Relaxed point defects in Sn7GeO16 (Immm)

Each is one defect in a periodic cell, named by the atoms that it adds and removes. Nearby atoms may have rearranged, and its site needn't be the most stable one. Unless it was free, the lattice is the bulk crystal's, which may come from another functional.

Cr in place of one Sn atom (CrGe5O80Sn34, charge -1, atomic moments summing to 2.7 μB), loosely relaxed in r2SCAN:
120
Lattice="-10.0071 -3.3416 6.3163 -10.0071 -3.3416 -6.3163 3.3357 -10.0247 6.3163" pbc="T T T"
O -10.042 -4.647 -4.719
O -11.311 -6.697 -3.151
O -7.935 -3.336 -3.233
O -8.725 -6.68 -3.148
Sn -9.951 -3.338 -3.118
O -6.676 -7.971 -1.626
Sn -10.019 -6.678 -1.56
O -13.346 -5.389 -1.606
O -6.676 -5.384 -1.595
Sn -6.667 -3.345 -1.626
O -10.014 -8.772 -1.461
O -9.995 -4.59 -1.46
O -3.34 -2.095 -1.459
O -11.97 -10.046 -0.009
Ge -10.006 -10.026 -0.005
O -8.043 -10.009 -0.008
O -5.301 -10.021 -0.004
Sn -19.962 -6.682 0.004
Sn -13.391 -6.69 0.006
O -11.343 -6.678 -0.013
O -8.712 -6.689 0.004
Sn -6.685 -6.694 -0.008
O -4.655 -6.701 -0.003
Ge -3.349 -3.352 -0.004
Ge -9.985 -3.333 -0.007
O -8.028 -3.339 -0.017
O -5.306 -3.346 -0.018
O -17.96 -6.682 0.054
O -15.391 -6.685 0.051
O -16.68 -8.733 1.443
O -9.99 -11.28 1.451
O -10.021 -8.771 1.451
O -3.324 -8.792 1.452
Cr -16.676 -6.678 1.536
O -9.999 -4.588 1.454
O -3.348 -4.608 1.453
O -3.337 -2.096 1.454
Sn -9.965 -13.373 1.553
O -13.334 -12.068 1.597
O -6.705 -12.057 1.596
Sn -13.341 -10.025 1.556
Sn -6.67 -10.028 1.554
O -13.301 -7.996 1.598
O -6.676 -7.987 1.599
Sn -10.042 -6.678 1.554
Sn -3.343 -6.702 1.554
O -13.303 -5.38 1.598
O -6.675 -5.39 1.595
Sn -6.665 -3.346 1.556
Sn -0.006 -3.337 1.558
O -11.279 -13.364 3.136
Sn -3.326 -10.085 3.076
Sn -16.683 -9.968 3.08
Sn -10.005 -10.025 3.098
O -15.405 -6.688 3.086
O -8.731 -6.689 3.137
O -4.636 -6.694 3.141
O -2.044 -6.685 3.14
Sn -3.348 -3.354 3.102
Sn -13.326 -13.368 3.211
O -8.684 -13.367 3.152
O -14.633 -10.029 3.164
O -12.047 -10.045 3.169
O -7.963 -10.01 3.167
O -5.376 -10.024 3.163
O -1.277 -10.031 3.169
Sn -13.39 -6.69 3.2
O -11.323 -6.679 3.152
Sn -6.685 -6.687 3.211
Sn 0.001 -6.684 3.209
O -7.951 -3.34 3.176
O -5.386 -3.346 3.178
Sn -9.986 -13.371 4.749
O -9.999 -11.325 4.711
O -3.327 -11.328 4.719
O -10.014 -8.725 4.711
O -3.326 -8.743 4.69
Sn -10.023 -6.68 4.749
Sn -3.34 -6.7 4.748
O -3.346 -4.654 4.714
O -9.994 -4.638 4.71
Sn -16.672 -13.353 4.751
Sn -13.347 -10.037 4.757
Sn -6.665 -10.015 4.754
Sn 0.018 -10.031 4.758
Sn -6.668 -3.344 4.809
O -13.337 -14.621 4.852
O -13.333 -12.124 4.864
O -6.654 -12.104 4.854
O -13.352 -7.947 4.856
O -6.677 -7.929 4.865
O 0.008 -7.938 4.855
O -6.677 -5.432 4.851
Ge -13.332 -13.406 6.327
O -11.358 -13.373 6.308
O -8.62 -13.356 6.313
O -12.032 -10.029 6.315
Sn -10.006 -10.024 6.313
O -7.979 -10.026 6.314
O -5.35 -10.013 6.313
Sn -3.32 -10.022 6.308
O -1.292 -10.022 6.32
O 1.342 -10.03 6.303
O -11.387 -6.695 6.313
O -8.652 -6.681 6.31
O -4.7 -6.691 6.312
Ge -6.677 -6.643 6.328
O -13.336 -14.667 7.76
O -6.653 -12.102 7.768
O -6.678 -7.921 7.77
Sn -9.997 -13.373 7.873
O -10.005 -11.326 7.914
O -3.326 -11.324 7.912
Sn -6.664 -10.007 7.871
O -10.006 -8.724 7.915
Sn -6.655 -13.355 9.42
O -8.699 -13.353 9.481
O -7.96 -10.031 9.458
O -5.369 -10.019 9.458
O -6.651 -12.056 11.031

Cr in place of one Sn atom (CrGe12O192Sn83, charge +1, atomic moments summing to 1 μB), relaxed in r2SCAN:
288
Lattice="-10.0071 -10.0247 -6.3163 10.0071 -10.0247 -6.3163 6.6714 -6.6831 12.6326" pbc="T T T"
O 0.001 -18.822 -11.189
O 2.022 -20.051 -9.503
O -1.286 -16.771 -9.486
O 1.287 -16.769 -9.487
Sn 3.337 -16.714 -9.532
Sn 3.337 -20.051 -7.877
O 3.333 -18.013 -7.923
Sn 0.001 -16.717 -7.883
O -3.324 -15.413 -7.925
O 3.326 -15.413 -7.926
Sn -3.336 -13.369 -7.878
Sn 3.335 -13.369 -7.878
O 0.002 -18.802 -7.798
O 0.001 -14.629 -7.782
O 1.965 -20.054 -6.323
O 4.705 -20.055 -6.316
O -1.31 -16.715 -6.326
O 1.311 -16.714 -6.326
Sn 3.334 -16.709 -6.317
O 5.358 -16.705 -6.319
O -4.712 -13.364 -6.318
O -1.968 -13.369 -6.319
Ge 0 -13.371 -6.319
O 1.967 -13.369 -6.319
O 4.711 -13.364 -6.318
Ge 6.668 -13.374 -6.316
O -8.133 -10.025 -6.317
O -5.406 -10.026 -6.317
Sn -3.349 -10.025 -6.316
O -1.319 -10.025 -6.316
O 1.318 -10.025 -6.317
Sn 3.348 -10.025 -6.317
O 5.406 -10.024 -6.315
O 8.134 -10.025 -6.316
O 0.001 -18.798 -4.872
O 6.67 -18.801 -4.862
O 0 -14.622 -4.865
O 6.671 -14.615 -4.859
O -6.7 -12.101 -4.873
O 0 -12.115 -4.864
O 6.699 -12.103 -4.873
O 10.006 -11.253 -4.875
O -6.698 -7.947 -4.873
O 0 -7.932 -4.861
O 6.701 -7.949 -4.871
Sn 3.336 -20.052 -4.755
Sn 0 -16.711 -4.764
Sn 6.669 -16.711 -4.759
Sn -3.336 -13.371 -4.758
Sn 3.334 -13.368 -4.757
Sn -6.701 -10.024 -4.764
Sn -0.001 -10.024 -4.763
Sn 6.702 -10.026 -4.761
O 3.348 -22.097 -4.709
O 3.337 -18.01 -4.716
O -3.335 -15.41 -4.714
O 3.337 -15.408 -4.717
O -3.354 -11.326 -4.72
O 3.354 -11.324 -4.72
O -3.355 -8.726 -4.719
O 3.354 -8.725 -4.719
Sn 6.672 -20.05 -3.211
O -1.293 -16.71 -3.172
O 1.292 -16.709 -3.173
O 5.379 -16.709 -3.168
O 7.963 -16.706 -3.171
Sn -6.672 -13.359 -3.216
O -4.632 -13.363 -3.15
Sn 0 -13.367 -3.216
O 4.631 -13.362 -3.151
Sn 6.671 -13.362 -3.215
O 8.721 -13.304 -3.169
O -5.398 -10.025 -3.18
O -1.297 -10.023 -3.173
O 1.296 -10.023 -3.174
O 5.398 -10.025 -3.179
O 7.987 -10.027 -3.185
Sn 0 -6.685 -3.211
Sn 6.671 -6.69 -3.215
O 5.385 -23.454 -3.149
O 2.042 -20.053 -3.149
O 4.628 -20.055 -3.146
Sn 3.335 -16.708 -3.103
O -2.046 -13.365 -3.149
O 2.045 -13.363 -3.149
Sn -3.344 -10.027 -3.106
Sn 3.344 -10.025 -3.106
Sn 10.008 -10.025 -3.139
O -4.63 -6.687 -3.15
O -2.044 -6.683 -3.147
O 2.045 -6.682 -3.147
O 4.631 -6.686 -3.15
O 6.672 -21.36 -1.606
Sn 3.333 -20.049 -1.558
O 6.673 -18.753 -1.599
O 0 -18.749 -1.603
Sn -0.001 -16.708 -1.563
Sn 6.672 -16.709 -1.559
O -0.001 -14.666 -1.602
O 6.685 -14.663 -1.608
Sn -3.337 -13.37 -1.557
Sn 3.336 -13.367 -1.558
Sn 10.007 -13.358 -1.564
O -6.674 -12.063 -1.605
O -0.002 -12.067 -1.604
O 6.676 -12.063 -1.606
Sn 0 -10.026 -1.564
Sn 6.671 -10.026 -1.559
O -0.001 -7.981 -1.6
O 6.675 -7.988 -1.606
Sn -3.336 -6.688 -1.558
Sn 3.337 -6.684 -1.557
O -0.001 -5.373 -1.607
Sn 6.672 -23.403 -1.545
O 3.338 -22.144 -1.457
O 3.335 -17.962 -1.455
O 3.336 -15.455 -1.456
O 10.007 -15.444 -1.464
O -3.342 -11.281 -1.458
O 3.341 -11.278 -1.459
O 10.008 -11.273 -1.482
O -3.342 -8.776 -1.458
O 3.341 -8.772 -1.458
O -3.337 -4.591 -1.459
O 3.335 -4.589 -1.459
Sn 0 -3.331 -1.543
O -3.337 -15.456 -1.447
Ge 3.336 -23.386 0.001
O 5.299 -23.378 -0.001
O 8.044 -23.377 -0.001
O 2.022 -20.056 0.002
O 4.647 -20.057 0
Sn 6.671 -20.058 0
O 8.696 -20.055 0
O -1.372 -16.707 0.007
O 1.368 -16.708 -0.001
Ge 3.335 -16.707 0
O 5.302 -16.706 0.001
O 8.043 -16.704 0.001
Ge 10.007 -16.702 -0.001
O -4.648 -13.373 0.004
O -2.026 -13.372 0.005
Sn -0.001 -13.365 0
O 2.023 -13.365 0.001
O 4.649 -13.368 -0.001
Sn 6.673 -13.368 0
O 8.698 -13.361 -0.005
O 11.319 -13.359 -0.004
Ge -3.336 -10.031 0.001
O -1.372 -10.029 -0.001
O 1.369 -10.026 -0.002
Ge 3.336 -10.026 0
O 5.303 -10.025 0.001
O 8.043 -10.025 -0.007
Ge 10.007 -10.025 -0.013
O -2.025 -6.678 -0.001
Sn 0 -6.676 -0.001
O 2.025 -6.676 -0.001
O 4.649 -6.676 -0.002
Sn 6.674 -6.686 0
O -1.373 -3.356 0
O 1.372 -3.355 0
Ge 3.336 -3.347 -0.001
Cr -0.002 -0.002 0
O 10.008 -11.277 1.447
Sn 6.672 -23.403 1.543
O 3.337 -22.143 1.459
O 10.008 -22.141 1.459
O 3.33 -17.96 1.458
O 10.014 -17.957 1.457
O -3.337 -15.459 1.481
O 3.33 -15.455 1.459
O 10.013 -15.451 1.457
O -3.336 -11.288 1.464
O 3.336 -11.278 1.456
O 3.336 -8.771 1.455
O 3.334 -4.588 1.457
Sn 0 -3.332 1.545
O 6.672 -21.36 1.607
Sn 3.334 -20.048 1.557
Sn 10.008 -20.044 1.558
O 6.672 -18.752 1.6
O -0.004 -18.745 1.606
Sn 0 -16.707 1.559
Sn 6.671 -16.707 1.564
O -0.005 -14.67 1.606
O 6.673 -14.666 1.604
O 13.345 -14.67 1.605
Sn -3.335 -13.374 1.563
Sn 3.335 -13.365 1.558
Sn 10.009 -13.363 1.557
O -0.013 -12.069 1.608
O 6.673 -12.066 1.602
Sn -0.001 -10.023 1.559
Sn 6.673 -10.025 1.563
O -0.002 -7.98 1.599
O 6.672 -7.984 1.603
Sn 3.338 -6.683 1.557
O -0.001 -5.373 1.606
O 4.626 -20.051 3.146
O 2.04 -20.047 3.15
O 8.716 -20.05 3.147
O 11.302 -20.045 3.15
Sn 3.327 -16.707 3.106
Sn 10.015 -16.706 3.106
O 4.627 -13.369 3.149
O 8.717 -13.367 3.149
O 11.303 -13.37 3.15
Sn 3.337 -10.024 3.103
Sn 10.005 -10.023 3.098
O 2.043 -6.677 3.145
O 4.629 -6.68 3.149
O 1.286 -3.278 3.148
Sn 0 -20.042 3.215
Sn 6.671 -20.048 3.211
O -1.316 -16.709 3.185
O 1.273 -16.708 3.18
O 5.375 -16.709 3.173
O 7.968 -16.709 3.173
O 12.069 -16.707 3.18
O -2.05 -13.428 3.168
Sn 0 -13.37 3.215
O 2.04 -13.371 3.151
Sn 6.671 -13.365 3.216
Sn 13.343 -13.373 3.216
O -1.291 -10.027 3.17
O 1.292 -10.024 3.168
O 5.38 -10.023 3.173
O 7.964 -10.023 3.171
Sn -0.001 -6.683 3.211
Sn 6.673 -6.685 3.218
O 3.318 -18.007 4.719
O 10.026 -18.007 4.718
O 3.317 -15.408 4.72
O 10.026 -15.407 4.72
O 3.335 -11.324 4.716
O 10.007 -11.322 4.714
O 3.334 -8.722 4.716
O 3.323 -4.636 4.708
Sn -0.032 -16.706 4.762
Sn 6.672 -16.708 4.762
Sn 13.371 -16.708 4.763
Sn 3.337 -13.365 4.757
Sn 10.007 -13.362 4.757
Sn 0.002 -10.022 4.759
Sn 6.672 -10.022 4.764
Sn 3.336 -6.68 4.755
O -0.029 -18.784 4.871
O 6.671 -18.801 4.86
O 13.37 -18.785 4.873
O -3.335 -15.48 4.872
O -0.027 -14.629 4.872
O 6.672 -14.617 4.864
O 13.371 -14.631 4.872
O 0 -12.117 4.859
O 6.672 -12.11 4.865
O 0.001 -7.931 4.861
O 6.67 -7.934 4.872
Ge 0.003 -13.358 6.316
O 1.961 -13.369 6.318
O 4.704 -13.364 6.319
Ge 6.672 -13.362 6.319
O 8.639 -13.363 6.319
O 11.384 -13.369 6.318
O 1.313 -10.027 6.319
Sn 3.337 -10.023 6.317
O 5.36 -10.018 6.326
O 7.981 -10.017 6.326
Sn 10.005 -10.022 6.316
O 1.966 -6.677 6.315
O 4.706 -6.679 6.323
Ge 6.672 -6.682 6.329
Sn 3.336 -3.342 6.316
O 6.671 -12.103 7.782
O 6.669 -7.929 7.799
Sn 3.337 -13.363 7.878
Sn 10.007 -13.363 7.878
O 3.346 -11.32 7.926
O 9.995 -11.32 7.924
Sn 6.671 -10.015 7.883
O 3.338 -8.719 7.922
Sn 3.335 -6.682 7.877
Sn 3.335 -10.018 9.532
O 5.384 -9.962 9.487
O 7.957 -9.961 9.487
O 4.649 -6.684 9.503
Sn 6.67 -6.68 9.455
O 6.67 -7.911 11.192
